Relaxed structures: Cu2ZnGeS4

In Cu2ZnGeS4, one Zn atom in 4 was replaced by Ti, Mo or Ru. All runs used one cell of 32 atoms, in which the atoms and the lattice relaxed.

Ti substituting for Zn in Cu2ZnGeS4 (I-4), 1 in 4, spin-polarized, relaxed in r2SCAN:
{"group": "I-4", "cell": {"a": 7.516, "c": 21.226}, "sites": [["Cu", "4e", 0, 0, 0.2522], ["Cu", "4f", 0, 0.5, 0.001], ["Cu", "8g", 0.2493, 0.7505, 0.375], ["Ge", "8g", 0.2447, 0.2481, 0.8733], ["S", "8g", 0.0007, 0.7563, 0.8119], ["S", "8g", 0.0042, 0.7474, 0.064], ["S", "8g", 0.0051, 0.7397, 0.565], ["S", "8g", 0.0051, 0.2479, 0.314], ["Ti", "2b", 0, 0, 0.5], ["Zn", "2a", 0, 0, 0], ["Zn", "2c", 0, 0.5, 0.25], ["Zn", "2d", 0, 0.5, 0.75]]}

Ti substituting for Zn in Cu2ZnGeS4 (I-4), 1 in 4, spin-polarized, relaxed in PBEsol:
{"group": "I-4", "cell": {"a": 7.464, "c": 21.144}, "sites": [["Cu", "4e", 0, 0, 0.251], ["Cu", "4f", 0, 0.5, 0.001], ["Cu", "8g", 0.2468, 0.7506, 0.375], ["Ge", "8g", 0.2453, 0.2468, 0.8732], ["S", "8g", 0.0005, 0.246, 0.313], ["S", "8g", 0.0007, 0.2567, 0.5631], ["S", "8g", 0.0011, 0.2534, 0.0632], ["S", "8g", 0.007, 0.7559, 0.8121], ["Ti", "2b", 0, 0, 0.5], ["Zn", "2a", 0, 0, 0], ["Zn", "2c", 0, 0.5, 0.25], ["Zn", "2d", 0, 0.5, 0.75]]}

Ti substituting for Zn in Cu2ZnGeS4 (I-4), 1 in 4, spin-polarized, relaxed in r2SCAN+D3(BJ)-ATM:
{"group": "I-4", "cell": {"a": 7.485, "c": 21.145}, "sites": [["Cu", "4e", 0, 0, 0.2523], ["Cu", "4f", 0, 0.5, 0.001], ["Cu", "8g", 0.2492, 0.7505, 0.375], ["Ge", "8g", 0.2445, 0.248, 0.8733], ["S", "8g", 0.0013, 0.7564, 0.8118], ["S", "8g", 0.0039, 0.7474, 0.0639], ["S", "8g", 0.0049, 0.2479, 0.314], ["S", "8g", 0.0049, 0.7395, 0.565], ["Ti", "2b", 0, 0, 0.5], ["Zn", "2a", 0, 0, 0], ["Zn", "2c", 0, 0.5, 0.25], ["Zn", "2d", 0, 0.5, 0.75]]}

Mo substituting for Zn in Cu2ZnGeS4 (I-4), 1 in 4, relaxed in r2SCAN:
{"group": "I-4", "cell": {"a": 7.506, "c": 21.189}, "sites": [["Cu", "4e", 0, 0, 0.2518], ["Cu", "4f", 0, 0.5, 0.0008], ["Cu", "8g", 0.2472, 0.7523, 0.3758], ["Ge", "8g", 0.2437, 0.2513, 0.8735], ["Mo", "2b", 0, 0, 0.5], ["S", "8g", 0, 0.2537, 0.561], ["S", "8g", 0.0044, 0.7553, 0.8124], ["S", "8g", 0.0049, 0.2473, 0.3139], ["S", "8g", 0.0057, 0.7476, 0.0641], ["Zn", "2a", 0, 0, 0], ["Zn", "2c", 0, 0.5, 0.25], ["Zn", "2d", 0, 0.5, 0.75]]}

Mo substituting for Zn in Cu2ZnGeS4 (I-4), 1 in 4, relaxed in PBEsol:
{"group": "I-4", "cell": {"a": 7.453, "c": 21.101}, "sites": [["Cu", "4e", 0, 0, 0.2518], ["Cu", "4f", 0, 0.5, 0.001], ["Cu", "8g", 0.2463, 0.7512, 0.3757], ["Ge", "8g", 0.2428, 0.2522, 0.8734], ["Mo", "2b", 0, 0, 0.5], ["S", "8g", 0.0021, 0.2463, 0.3135], ["S", "8g", 0.0032, 0.7467, 0.0637], ["S", "8g", 0.0046, 0.2536, 0.5602], ["S", "8g", 0.0089, 0.7564, 0.8119], ["Zn", "2a", 0, 0, 0], ["Zn", "2c", 0, 0.5, 0.25], ["Zn", "2d", 0, 0.5, 0.75]]}

Mo substituting for Zn in Cu2ZnGeS4 (I-4), 1 in 4, relaxed in r2SCAN+D3(BJ)-ATM:
{"group": "I-4", "cell": {"a": 7.476, "c": 21.102}, "sites": [["Cu", "4e", 0, 0, 0.2517], ["Cu", "4f", 0, 0.5, 0.0008], ["Cu", "8g", 0.247, 0.7525, 0.3759], ["Ge", "8g", 0.2436, 0.2513, 0.8734], ["Mo", "2b", 0, 0, 0.5], ["S", "8g", 0, 0.7458, 0.5611], ["S", "8g", 0.0048, 0.7553, 0.8124], ["S", "8g", 0.0048, 0.2472, 0.3139], ["S", "8g", 0.0055, 0.7476, 0.0641], ["Zn", "2a", 0, 0, 0], ["Zn", "2c", 0, 0.5, 0.25], ["Zn", "2d", 0, 0.5, 0.75]]}

Ru substituting for Zn in Cu2ZnGeS4 (I-4), 1 in 4, spin-polarized, relaxed in r2SCAN:
{"group": "I-4", "cell": {"a": 7.48, "c": 21.186}, "sites": [["Cu", "4e", 0, 0, 0.2512], ["Cu", "4f", 0, 0.5, 0.5024], ["Cu", "8g", 0.2485, 0.2492, 0.6247], ["Ge", "8g", 0.2468, 0.2518, 0.8746], ["Ru", "2b", 0, 0, 0.5], ["S", "8g", 0.0002, 0.2447, 0.8128], ["S", "8g", 0.0009, 0.7483, 0.5629], ["S", "8g", 0.0047, 0.2468, 0.3139], ["S", "8g", 0.0053, 0.7458, 0.0635], ["Zn", "2a", 0, 0, 0], ["Zn", "2c", 0, 0.5, 0.25], ["Zn", "2d", 0, 0.5, 0.75]]}

Ru substituting for Zn in Cu2ZnGeS4 (I-4), 1 in 4, spin-polarized, relaxed in PBEsol:
{"group": "I-4", "cell": {"a": 7.436, "c": 21.015}, "sites": [["Cu", "4e", 0, 0, 0.2511], ["Cu", "4f", 0, 0.5, 0.5014], ["Cu", "8g", 0.2483, 0.7517, 0.3756], ["Ge", "8g", 0.2458, 0.2533, 0.8749], ["Ru", "2b", 0, 0, 0.5], ["S", "8g", 0.0022, 0.2456, 0.3137], ["S", "8g", 0.0025, 0.7452, 0.0631], ["S", "8g", 0.0037, 0.2507, 0.5608], ["S", "8g", 0.0044, 0.756, 0.8126], ["Zn", "2a", 0, 0, 0], ["Zn", "2c", 0, 0.5, 0.25], ["Zn", "2d", 0, 0.5, 0.75]]}

Ru substituting for Zn in Cu2ZnGeS4 (I-4), 1 in 4, spin-polarized, relaxed in r2SCAN+D3(BJ)-ATM:
{"group": "I-4", "cell": {"a": 7.449, "c": 21.108}, "sites": [["Cu", "4e", 0, 0, 0.2513], ["Cu", "4f", 0, 0.5, 0.5023], ["Cu", "8g", 0.2488, 0.2493, 0.6247], ["Ge", "8g", 0.2466, 0.2518, 0.8746], ["Ru", "2b", 0, 0, 0.5], ["S", "8g", 0.0001, 0.7554, 0.8128], ["S", "8g", 0.0006, 0.7481, 0.5629], ["S", "8g", 0.0044, 0.2468, 0.3139], ["S", "8g", 0.005, 0.7458, 0.0634], ["Zn", "2a", 0, 0, 0], ["Zn", "2c", 0, 0.5, 0.25], ["Zn", "2d", 0, 0.5, 0.75]]}
